Relaxed structures from a DFT study of a regular Hf-O bond near the interface of amorphous HfO2 on amorphous In3GaZn2O8

They can include metastable forms and reference structures, such as a clean host or a free molecule. Learned potentials proposed many of the starting structures, and made any amorphous part.

A reaction's end (Ga10H2Hf40In30O160Zn20), relaxed in r2SCAN:
262
Lattice="11 0 0 0 11 0 0 0 26.6804" pbc="T T T"
O 4.348 5.743 0.325
In 1.724 9.253 0.263
O 5.069 0.011 0.509
Ga 0.838 4.085 0.742
O 3.475 8.263 0.721
O 10.507 5.395 0.909
In 9.624 1.837 0.951
Zn 5.07 1.877 1.08
O 0.403 7.787 1.125
O 7.004 5.299 1.425
Zn 6.902 7.387 1.42
O 7.414 9.661 1.478
O 8.85 7.342 1.579
In 9.61 9.39 1.791
O 0.583 2.614 1.911
O 0.696 10.216 1.898
In 1.879 0.955 1.982
O 1.941 5.055 1.978
In 4.863 9.508 1.954
In 3.656 6.508 2.106
Zn 7.218 0.419 2.285
In 8.883 5.263 2.338
O 3.571 2.16 2.412
Ga 0.73 6.456 2.405
O 9.231 0.408 2.477
O 6.426 2.275 2.507
Zn 5.927 4.119 2.458
O 9.14 3.197 2.757
O 5.384 7.609 2.756
O 3.125 10.41 2.926
Zn 3.025 3.8 3.286
O 2.113 7.342 3.292
O 4.597 5.021 3.463
O 5.779 10.709 3.539
O 10.504 5.921 3.664
In 1.531 9.252 3.7
Zn 4.239 0.859 3.827
O 10.258 9.085 3.884
Zn 7.75 2.438 3.969
In 10.991 3.38 3.981
O 7.883 5.618 4.234
O 0.686 1.27 4.256
In 9.939 0.123 4.513
In 5.764 6.58 4.66
In 9.233 7.373 4.669
O 1.854 3.942 4.78
O 7.999 0.689 4.941
O 7.278 8.096 4.869
In 6.632 9.943 5.32
O 3.487 1.344 5.48
O 9.779 3.645 5.632
O 7.039 3.095 5.675
O 3.832 6.913 5.669
O 1.842 9.303 5.756
Ga 8.076 4.65 5.853
In 1.53 1.157 6.225
In 2.605 5.263 6.207
O 4.736 9.71 6.326
O 6.308 5.511 6.362
O 10.65 0.039 6.514
Ga 3.348 8.469 6.52
O 9.892 7.937 6.55
Ga 4.248 0.414 6.894
Zn 5.487 3.591 6.869
In 7.618 1.429 6.958
Zn 0.311 9.171 6.973
O 7.452 10.354 7.205
O 5.556 1.572 7.41
O 8.816 5.312 7.439
O 3.813 4.234 7.497
O 1.002 5.529 7.451
In 10.568 3.974 7.658
O 2.722 0.301 7.892
O 0.843 2.255 7.915
Ga 9.14 7.05 7.936
O 9.069 2.322 8.081
Zn 6.353 6.062 8.172
O 2.836 8.092 8.258
In 10.301 0.575 8.56
O 7.531 7.55 8.744
O 6.326 4.079 8.798
O 0.487 9.759 8.853
Zn 1.462 6.718 8.951
In 7.019 9.663 9.091
Zn 2.122 1.94 9.348
O 10.419 7.014 9.272
Zn 5.408 1.304 9.418
In 2.629 9.799 9.512
In 4.303 4.459 9.553
O 4.967 10.372 9.591
O 7.277 1.202 9.707
O 9.044 10.025 9.727
In 8.006 3.349 9.755
O 10.036 4.233 9.789
O 5.26 6.431 9.813
O 3.978 2.438 9.876
O 2.634 5.643 10.22
Ga 10.506 8.791 10.246
O 10.421 1.197 10.518
O 2.301 0.452 10.734
O 1.345 8.022 10.698
Ga 9.796 5.896 10.767
In 6.992 7.048 11.012
In 3.735 7.205 11.079
O 1.647 2.961 11.18
O 7.996 5.248 11.158
O 6.643 9.083 11.167
In 8.519 0.555 11.254
O 9.161 7.648 11.303
In 10.6 3.028 11.588
O 3.542 9.161 11.602
Ga 5.15 10.125 11.564
Zn 0.751 0.376 11.839
O 8.489 2.684 11.777
In 3.554 1.919 11.92
O 4.05 4.073 12.077
In 2.023 4.792 12.099
O 10.79 9.684 12.068
O 5.43 0.89 12.226
O 10.859 5.227 12.171
O 5.353 6.765 12.521
In 1.341 8.351 12.78
Zn 8.049 4.218 12.902
O 8.053 10.681 13.043
In 9.101 8.771 13.073
O 10.832 1.509 13.155
O 2.566 6.593 13.194
Ga 4.971 5.105 13.252
O 2.625 1.002 13.572
O 5.216 9.855 13.68
O 6.392 4.109 13.792
O 10.708 7.49 13.847
O 1.241 3.937 13.954
O 7.692 7.597 13.978
Zn 5.858 8.037 13.975
Hf 6.361 0.434 14.208
Zn 3.387 10.367 14.328
O 9.194 4.603 14.413
Hf 10.978 5.59 14.375
Zn 9.796 0.774 14.687
Hf 1.207 2.04 14.691
O 2.232 8.783 14.674
O 4.308 5.304 14.993
O 5.204 1.942 15.094
Hf 3.133 6.998 15.34
O 8.084 0.502 15.385
H 9.701 9.053 15.377
H 9.095 9.497 15.386
O 0.512 10.99 15.408
Zn 8.261 6.703 15.539
O 10.453 2.463 15.665
O 4.895 7.986 15.67
Hf 5.813 3.913 15.767
O 1.487 5.926 15.84
O 2.476 2.392 16.232
O 5.88 10.778 16.18
O 9.996 5.977 16.252
O 3.142 10.726 16.288
O 7.481 2.836 16.39
Hf 9.259 3.885 16.434
O 6.93 5.472 16.385
Hf 1.39 9.763 16.678
Hf 4.35 1.223 16.85
O 7.643 7.961 17.031
Hf 5.812 8.949 17.199
Hf 7.788 0.946 17.321
O 4.66 3.426 17.349
O 2.516 7.844 17.291
O 10.817 8.315 17.384
O 0.144 4.137 17.597
Hf 0.65 6.439 17.66
O 9.474 10.709 17.665
Hf 2.026 3.336 17.914
O 9.247 2.105 18.243
O 8.628 4.675 18.218
O 5.947 1.292 18.318
Hf 7.074 6.04 18.349
Hf 9.042 8.825 18.335
O 5.31 7.405 18.43
O 4.494 9.919 18.527
O 7.227 10.036 18.526
O 1.302 10.691 18.478
O 3.366 1.898 18.679
O 2.193 5.201 18.722
O 0.897 2.155 19.122
Hf 10.488 0.585 19.229
Hf 5.242 3.017 19.443
Hf 10.054 3.7 19.432
O 5.982 4.836 19.355
Hf 3.601 8.163 19.36
O 10.682 5.892 19.507
O 8.346 7.211 19.488
O 1.487 7.735 19.741
O 10.016 9.502 19.995
Hf 5.91 10.715 20.04
Hf 2.508 0.686 20.091
O 6.833 2.454 20.502
Hf 1.53 5.795 20.642
O 4.524 1.053 20.729
O 9.827 1.958 20.705
O 8.72 4.519 20.735
O 3.626 6.6 20.658
O 2.725 9.719 20.734
O 5.096 9.056 20.917
O 0.64 0.199 21.006
O 0.491 4.007 21.038
O 4.282 3.703 21.135
Hf 9.298 6.365 21.14
Hf 0.706 9.089 21.193
O 7.342 10.681 21.39
O 2.301 1.938 21.716
O 0.103 6.994 21.886
Hf 7.495 3.493 21.994
Hf 0.317 2.157 22.082
O 8.031 7.627 22.092
Hf 4.401 5.505 22.21
O 6.415 5.212 22.383
O 2.263 5.647 22.537
Hf 4.153 2.16 22.648
Hf 3.912 9.142 22.588
Hf 8.209 9.54 22.667
O 1.966 8.573 22.822
O 10.225 9.412 22.796
O 4.194 0.041 23.113
O 8.863 5.38 23.085
O 6.193 2.369 23.251
O 8.905 2.62 23.275
O 4.806 7.374 23.275
O 4.039 4.064 23.621
O 0.606 0.681 23.725
O 0.442 3.26 23.814
Hf 7.262 6.597 23.802
Hf 1.354 6.876 23.826
O 7.274 8.659 24.267
O 8.619 10.93 24.255
Hf 9.73 4.213 24.541
O 3.217 1.847 24.557
Hf 7.528 1.712 24.677
Hf 10.511 10.256 24.692
O 6.135 0.196 24.919
O 10.935 5.915 24.906
O 3.75 9.205 24.857
O 5.762 5.796 24.998
O 2.805 6.31 25.053
O 0.586 8.509 25.24
Hf 4.128 0.127 25.258
Hf 1.178 1.9 25.269
O 8.051 3.515 25.491
O 8.405 6.274 25.494
Hf 3.867 4.315 25.593
Hf 4.49 7.385 25.588
Hf 7.281 9.9 26.08
O 10.846 0.574 26.202
O 10.604 3.128 26.197
O 9.289 9.156 26.218
O 5.3 3.145 26.346
O 2.175 3.514 26.283
Zn 6.763 4.689 26.302
Hf 10.03 7.117 26.354
O 2.386 0.315 26.506
O 7.93 0.968 26.639
O 6.043 8.294 26.56

A reaction's end (Ga10H2Hf40In30O160Zn20), relaxed in r2SCAN:
262
Lattice="11 0 0 0 11 0 0 0 26.6804" pbc="T T T"
O 4.349 5.742 0.326
In 1.724 9.249 0.269
O 5.064 0.018 0.522
Ga 0.835 4.084 0.745
O 3.477 8.259 0.72
O 10.503 5.39 0.91
In 9.624 1.836 0.956
Zn 5.056 1.884 1.092
O 0.406 7.78 1.125
O 7.004 5.298 1.418
Zn 6.901 7.386 1.419
O 7.414 9.657 1.47
O 8.85 7.34 1.571
In 9.603 9.387 1.794
O 0.573 2.614 1.911
O 0.687 10.212 1.897
In 1.866 0.954 1.996
O 1.939 5.052 1.98
In 4.858 9.505 1.956
In 3.655 6.504 2.11
Zn 7.211 0.426 2.262
In 8.878 5.264 2.34
O 3.557 2.163 2.414
Ga 0.729 6.453 2.408
O 9.221 0.406 2.478
O 6.419 2.277 2.513
Zn 5.929 4.123 2.458
O 9.13 3.197 2.758
O 5.384 7.608 2.751
O 3.118 10.406 2.923
Zn 3.023 3.8 3.302
O 2.111 7.342 3.29
O 4.596 5.02 3.462
O 5.78 10.714 3.526
O 10.498 5.923 3.664
In 1.52 9.248 3.697
Zn 4.24 0.857 3.816
O 10.248 9.084 3.884
Zn 7.74 2.437 3.98
In 10.981 3.386 3.98
O 0.671 1.272 4.241
O 7.874 5.624 4.233
In 9.923 0.123 4.513
In 5.763 6.588 4.661
In 9.228 7.373 4.676
O 1.841 3.947 4.787
O 7.276 8.108 4.857
O 7.992 0.703 4.959
In 6.631 9.956 5.31
O 3.471 1.345 5.457
O 9.773 3.667 5.627
O 3.822 6.913 5.647
O 7.031 3.107 5.683
O 1.832 9.297 5.746
Ga 8.066 4.66 5.858
In 1.519 1.164 6.205
In 2.587 5.279 6.212
O 4.728 9.711 6.3
O 6.306 5.536 6.37
O 10.654 0.03 6.501
Ga 3.343 8.467 6.5
O 9.886 7.934 6.557
Ga 4.229 0.409 6.869
Zn 5.472 3.608 6.852
In 7.589 1.439 6.992
Zn 0.313 9.161 6.976
O 7.424 10.359 7.202
O 5.519 1.582 7.385
O 8.806 5.318 7.445
O 3.803 4.248 7.489
O 0.988 5.553 7.462
In 10.564 3.986 7.651
O 2.702 0.29 7.866
O 0.841 2.265 7.893
Ga 9.133 7.053 7.947
O 9.078 2.336 8.066
Zn 6.352 6.077 8.192
O 2.834 8.084 8.231
In 10.299 0.575 8.532
O 6.317 4.095 8.776
O 7.531 7.553 8.759
O 0.464 9.752 8.856
Zn 1.455 6.719 8.975
In 6.974 9.628 9.066
Zn 2.137 1.929 9.299
O 10.38 7.034 9.307
Zn 5.363 1.301 9.394
In 4.311 4.465 9.544
In 2.607 9.773 9.495
O 7.237 1.278 9.635
O 4.941 10.369 9.571
In 8.003 3.399 9.732
O 9.004 10.033 9.691
O 10.027 4.268 9.777
O 3.957 2.452 9.863
O 5.294 6.432 9.852
O 2.648 5.626 10.217
Ga 10.471 8.805 10.267
O 10.396 1.192 10.488
O 2.305 0.452 10.689
O 1.371 7.984 10.657
Ga 9.791 5.935 10.809
In 7.032 7.102 11.101
In 3.76 7.184 11.089
In 8.453 0.568 11.151
O 1.635 2.952 11.171
O 8.001 5.276 11.174
O 6.619 9.126 11.161
O 9.176 7.702 11.404
In 10.589 3.033 11.522
O 3.515 9.147 11.594
Ga 5.106 10.131 11.554
O 8.49 2.701 11.75
Zn 0.751 0.369 11.781
In 3.496 1.918 11.911
O 10.851 9.674 12.012
O 4.05 4.054 12.084
In 2.028 4.778 12.092
O 5.342 0.898 12.21
O 10.864 5.194 12.169
O 5.373 6.757 12.55
In 1.389 8.329 12.737
Zn 8.038 4.215 12.897
O 7.95 10.894 12.991
O 10.823 1.49 13.111
Ga 4.989 5.08 13.247
O 2.618 6.564 13.163
In 9.221 8.845 13.261
O 2.548 0.977 13.562
O 5.172 9.847 13.671
O 6.394 4.071 13.819
O 10.808 7.419 13.815
O 7.711 7.596 13.94
O 1.238 3.9 13.964
Zn 5.881 8.056 13.988
Hf 6.265 0.464 14.182
Zn 9.415 0.916 14.254
Zn 3.331 10.363 14.329
O 9.178 4.593 14.415
Hf 10.988 5.555 14.372
Hf 1.124 2.021 14.694
O 2.265 8.736 14.658
H 9.688 9.898 14.658
O 4.309 5.274 14.983
O 5.149 1.957 15.118
H 10.847 10.444 15.138
Hf 3.157 6.967 15.304
O 7.952 0.618 15.371
Zn 8.259 6.694 15.509
O 0.655 10.897 15.492
O 10.331 2.363 15.588
O 4.914 7.949 15.68
Hf 5.784 3.915 15.795
O 1.514 5.902 15.828
O 2.41 2.305 16.237
O 10.003 5.955 16.243
O 5.831 10.756 16.183
O 3.161 10.678 16.311
Hf 9.249 3.855 16.421
O 6.917 5.488 16.38
O 7.442 2.873 16.466
Hf 1.537 9.612 16.846
Hf 4.343 1.192 16.864
O 7.673 7.97 17.005
Hf 5.83 8.941 17.189
Hf 7.794 0.945 17.315
O 2.558 7.819 17.297
O 4.569 3.428 17.355
O 10.854 8.277 17.396
O 0.161 4.087 17.551
Hf 0.633 6.363 17.631
O 9.496 10.707 17.644
Hf 2.072 3.304 17.905
O 9.259 2.099 18.242
O 8.664 4.68 18.205
O 5.949 1.287 18.32
Hf 7.103 6.035 18.337
Hf 9.068 8.826 18.306
O 5.357 7.404 18.454
O 4.51 9.902 18.543
O 7.242 10.039 18.519
O 1.347 10.629 18.55
O 3.377 1.859 18.697
O 2.183 5.184 18.707
O 0.914 2.128 19.11
Hf 10.498 0.577 19.232
O 6.006 4.807 19.307
Hf 5.25 3.006 19.45
Hf 10.073 3.686 19.419
Hf 3.681 8.147 19.436
O 10.706 5.876 19.495
O 8.378 7.213 19.474
O 1.552 7.741 19.783
O 10.039 9.501 19.98
Hf 5.921 10.708 20.034
Hf 2.522 0.679 20.131
O 6.846 2.444 20.502
Hf 1.552 5.786 20.633
O 4.542 1.04 20.749
O 9.834 1.949 20.697
O 8.734 4.51 20.72
O 3.669 6.536 20.653
O 2.751 9.728 20.789
O 5.104 9.031 20.929
O 0.643 0.2 21.024
O 0.504 3.992 21.031
O 4.309 3.692 21.146
Hf 9.312 6.357 21.128
Hf 0.724 9.086 21.198
O 7.347 10.662 21.39
O 2.31 1.941 21.739
O 0.114 6.985 21.876
Hf 7.516 3.485 21.99
Hf 0.318 2.154 22.089
O 8.043 7.612 22.086
Hf 4.414 5.492 22.241
O 6.429 5.201 22.38
O 2.271 5.64 22.534
Hf 3.914 9.149 22.619
Hf 4.168 2.153 22.664
Hf 8.222 9.524 22.664
O 1.973 8.566 22.841
O 10.236 9.4 22.796
O 4.206 0.045 23.132
O 8.875 5.365 23.075
O 6.21 2.363 23.252
O 8.927 2.606 23.269
O 4.807 7.37 23.281
O 4.044 4.048 23.634
O 0.614 0.675 23.731
O 0.453 3.257 23.819
Hf 7.276 6.584 23.8
Hf 1.357 6.863 23.825
O 7.285 8.646 24.261
O 8.627 10.916 24.252
Hf 9.738 4.207 24.542
O 3.226 1.844 24.575
Hf 7.541 1.7 24.674
Hf 10.52 10.248 24.694
O 6.143 0.191 24.927
O 10.942 5.907 24.909
O 3.757 9.204 24.865
O 5.768 5.79 24.993
O 2.811 6.299 25.05
O 0.59 8.5 25.244
Hf 4.133 0.127 25.278
Hf 1.18 1.893 25.276
O 8.052 3.508 25.478
O 8.415 6.26 25.487
Hf 3.864 4.308 25.605
Hf 4.495 7.377 25.591
Hf 7.291 9.889 26.074
O 10.844 0.568 26.203
O 10.604 3.123 26.197
O 9.294 9.149 26.216
O 2.173 3.508 26.292
Zn 6.767 4.678 26.299
O 5.3 3.146 26.358
Hf 10.036 7.112 26.356
O 2.383 0.309 26.512
O 7.936 0.964 26.64
O 6.048 8.29 26.551

A reaction's end (Ga10H2Hf40In30O160Zn20), relaxed in HSE06:
262
Lattice="11 0 0 0 11 0 0 0 26.6804" pbc="T T T"
O 4.342 5.789 0.323
In 1.719 9.248 0.263
O 5.048 0.035 0.528
O 3.478 8.294 0.715
Ga 0.832 4.082 0.751
O 10.508 5.4 0.915
In 9.64 1.829 0.953
Zn 5.07 1.892 1.107
O 0.409 7.79 1.114
O 7.033 5.315 1.425
Zn 6.903 7.402 1.419
O 7.428 9.68 1.468
O 8.857 7.363 1.563
In 9.609 9.405 1.789
In 1.904 0.947 1.927
O 0.604 2.594 1.91
O 0.696 10.22 1.893
O 1.941 5.073 1.962
In 4.851 9.527 1.956
In 3.66 6.535 2.102
Zn 7.215 0.419 2.306
In 8.899 5.278 2.349
O 3.562 2.157 2.433
Zn 5.941 4.14 2.442
Ga 0.732 6.466 2.399
O 9.234 0.419 2.481
O 6.448 2.293 2.512
O 9.175 3.216 2.766
O 5.378 7.635 2.754
O 3.108 10.414 2.918
Zn 3.024 3.826 3.263
O 2.116 7.369 3.261
O 4.605 5.046 3.437
O 5.761 10.713 3.548
O 10.49 5.986 3.653
In 1.52 9.26 3.689
Zn 4.2 0.849 3.849
O 10.245 9.105 3.88
Zn 7.77 2.449 3.97
In 0.003 3.348 4
O 7.891 5.632 4.237
O 0.65 1.28 4.311
In 9.927 0.122 4.523
O 1.847 3.995 4.747
In 5.754 6.587 4.659
In 9.22 7.396 4.665
O 7.993 0.682 4.939
O 7.263 8.105 4.863
In 6.612 9.941 5.322
O 3.45 1.309 5.509
O 9.794 3.671 5.632
O 7.059 3.099 5.681
O 3.813 6.907 5.668
O 1.824 9.3 5.739
Ga 8.084 4.658 5.849
In 2.593 5.256 6.213
In 1.51 1.096 6.256
O 6.311 5.52 6.346
O 4.72 9.705 6.319
O 10.626 0.012 6.529
O 9.885 7.907 6.547
Ga 3.329 8.467 6.509
Ga 4.24 0.399 6.916
In 7.608 1.425 6.949
Zn 5.501 3.596 6.873
Zn 0.296 9.155 6.974
O 7.418 10.361 7.202
O 5.551 1.57 7.395
O 8.809 5.293 7.448
O 3.827 4.26 7.489
O 1.009 5.489 7.472
In 10.563 3.951 7.658
O 2.719 0.268 7.914
O 0.834 2.228 7.916
Ga 9.143 7.024 7.937
O 9.066 2.297 8.065
Zn 6.355 6.048 8.168
O 2.799 8.099 8.239
In 10.282 0.563 8.568
O 7.533 7.538 8.732
O 6.326 4.077 8.805
O 0.459 9.75 8.861
Zn 1.463 6.702 8.963
In 7.023 9.636 9.081
O 10.412 7 9.278
Zn 5.417 1.314 9.41
Zn 2.117 1.917 9.357
In 4.296 4.456 9.537
In 2.597 9.77 9.527
O 5.017 10.382 9.569
O 7.282 1.258 9.729
In 8.011 3.348 9.749
O 9.021 10.031 9.731
O 10.023 4.217 9.783
O 5.254 6.412 9.818
O 3.975 2.445 9.878
O 2.646 5.64 10.237
Ga 10.49 8.784 10.252
O 10.408 1.182 10.521
O 2.301 0.432 10.74
O 1.326 8.027 10.704
Ga 9.79 5.883 10.767
In 6.984 7.028 10.995
In 3.752 7.173 11.115
O 1.639 2.95 11.176
O 7.997 5.248 11.157
O 6.636 9.048 11.153
In 8.505 0.569 11.251
O 9.155 7.641 11.297
O 3.568 9.139 11.533
Ga 5.16 10.116 11.531
In 10.601 3.013 11.578
Zn 0.738 0.363 11.84
O 8.508 2.692 11.776
In 3.553 1.907 11.912
O 4.032 4.052 12.101
In 2.022 4.771 12.097
O 10.779 9.668 12.077
O 5.417 0.872 12.216
O 10.861 5.207 12.159
O 5.367 6.736 12.527
In 1.306 8.31 12.779
Zn 8.038 4.205 12.904
O 8.034 10.673 13.018
In 9.084 8.766 13.055
O 10.841 1.509 13.16
O 2.579 6.585 13.165
Ga 4.957 5.086 13.265
O 2.636 1.01 13.567
O 5.208 9.851 13.673
O 6.382 4.096 13.796
O 10.688 7.463 13.831
O 1.244 3.933 13.945
O 7.695 7.631 14.005
Zn 5.854 8.033 13.966
Hf 6.36 0.42 14.198
Zn 3.378 10.363 14.325
O 9.186 4.595 14.418
Hf 10.968 5.566 14.366
O 2.224 8.774 14.643
Zn 9.811 0.782 14.711
Hf 1.218 2.034 14.685
O 4.311 5.305 15.003
O 5.216 1.931 15.099
Hf 3.126 7.001 15.336
O 8.084 0.5 15.373
H 9.728 9.06 15.361
H 9.114 9.494 15.377
O 0.53 10.998 15.421
Zn 8.263 6.706 15.546
O 10.468 2.476 15.662
O 4.888 7.982 15.668
Hf 5.82 3.907 15.77
O 1.48 5.92 15.817
O 2.481 2.387 16.236
O 10.002 5.965 16.245
O 5.891 10.776 16.186
O 3.151 10.717 16.288
O 7.485 2.828 16.396
Hf 9.26 3.879 16.44
O 6.941 5.461 16.391
Hf 1.401 9.76 16.689
Hf 4.354 1.224 16.85
O 7.642 7.952 17.048
Hf 5.81 8.943 17.196
Hf 7.784 0.938 17.311
O 4.674 3.403 17.346
O 2.488 7.84 17.256
O 10.809 8.309 17.392
O 0.143 4.136 17.602
Hf 0.647 6.431 17.638
O 9.463 10.708 17.673
Hf 2.022 3.332 17.911
O 9.253 2.104 18.236
O 8.64 4.679 18.219
O 5.95 1.282 18.327
Hf 9.041 8.824 18.345
Hf 7.081 6.037 18.351
O 5.315 7.405 18.434
O 4.5 9.908 18.528
O 7.221 10.029 18.525
O 1.3 10.694 18.481
O 3.369 1.906 18.683
O 2.188 5.2 18.709
O 0.902 2.155 19.123
Hf 10.489 0.589 19.227
O 5.985 4.825 19.336
Hf 10.057 3.701 19.433
Hf 3.633 8.163 19.403
Hf 5.248 3.011 19.45
O 10.694 5.904 19.506
O 8.351 7.21 19.496
O 1.522 7.746 19.759
O 10.025 9.51 19.994
Hf 5.899 10.707 20.031
Hf 2.504 0.698 20.094
O 6.833 2.458 20.515
Hf 1.538 5.803 20.634
O 4.522 1.05 20.728
O 9.837 1.964 20.699
O 8.722 4.521 20.733
O 3.637 6.572 20.658
O 2.724 9.739 20.75
O 5.072 9.04 20.909
O 0.641 0.21 21.001
O 0.492 4.014 21.032
Hf 9.31 6.362 21.137
O 4.306 3.702 21.154
Hf 0.714 9.098 21.192
O 7.322 10.648 21.386
O 2.306 1.945 21.72
O 0.115 7.001 21.882
Hf 7.493 3.506 21.999
Hf 0.323 2.168 22.076
O 8.052 7.623 22.1
Hf 4.398 5.505 22.233
O 6.416 5.225 22.392
O 2.263 5.652 22.534
Hf 3.907 9.157 22.602
Hf 4.16 2.163 22.656
Hf 8.217 9.536 22.665
O 1.969 8.579 22.824
O 10.233 9.418 22.796
O 4.212 0.052 23.123
O 8.865 5.375 23.077
O 6.2 2.374 23.26
O 8.901 2.631 23.276
O 4.799 7.387 23.273
O 4.042 4.062 23.639
O 0.603 0.694 23.719
O 0.429 3.265 23.816
Hf 7.275 6.598 23.801
Hf 1.355 6.881 23.821
O 8.625 10.925 24.246
O 7.291 8.657 24.265
O 3.215 1.84 24.564
Hf 9.722 4.229 24.551
Hf 7.545 1.713 24.67
Hf 10.521 10.264 24.687
O 3.756 9.219 24.848
O 6.144 0.207 24.94
O 10.942 5.926 24.907
O 5.766 5.82 25.001
O 2.817 6.323 25.043
O 0.596 8.522 25.238
Hf 4.135 0.134 25.266
Hf 1.174 1.917 25.256
O 8.04 3.52 25.479
O 8.426 6.256 25.48
Hf 3.852 4.352 25.605
Hf 4.498 7.408 25.587
Hf 7.305 9.908 26.075
O 10.855 0.587 26.19
O 10.596 3.134 26.207
O 9.307 9.164 26.215
O 2.164 3.526 26.277
Zn 6.763 4.697 26.303
O 5.268 3.203 26.408
Hf 10.033 7.123 26.361
O 2.383 0.304 26.504
O 7.961 0.976 26.624
O 6.051 8.318 26.554
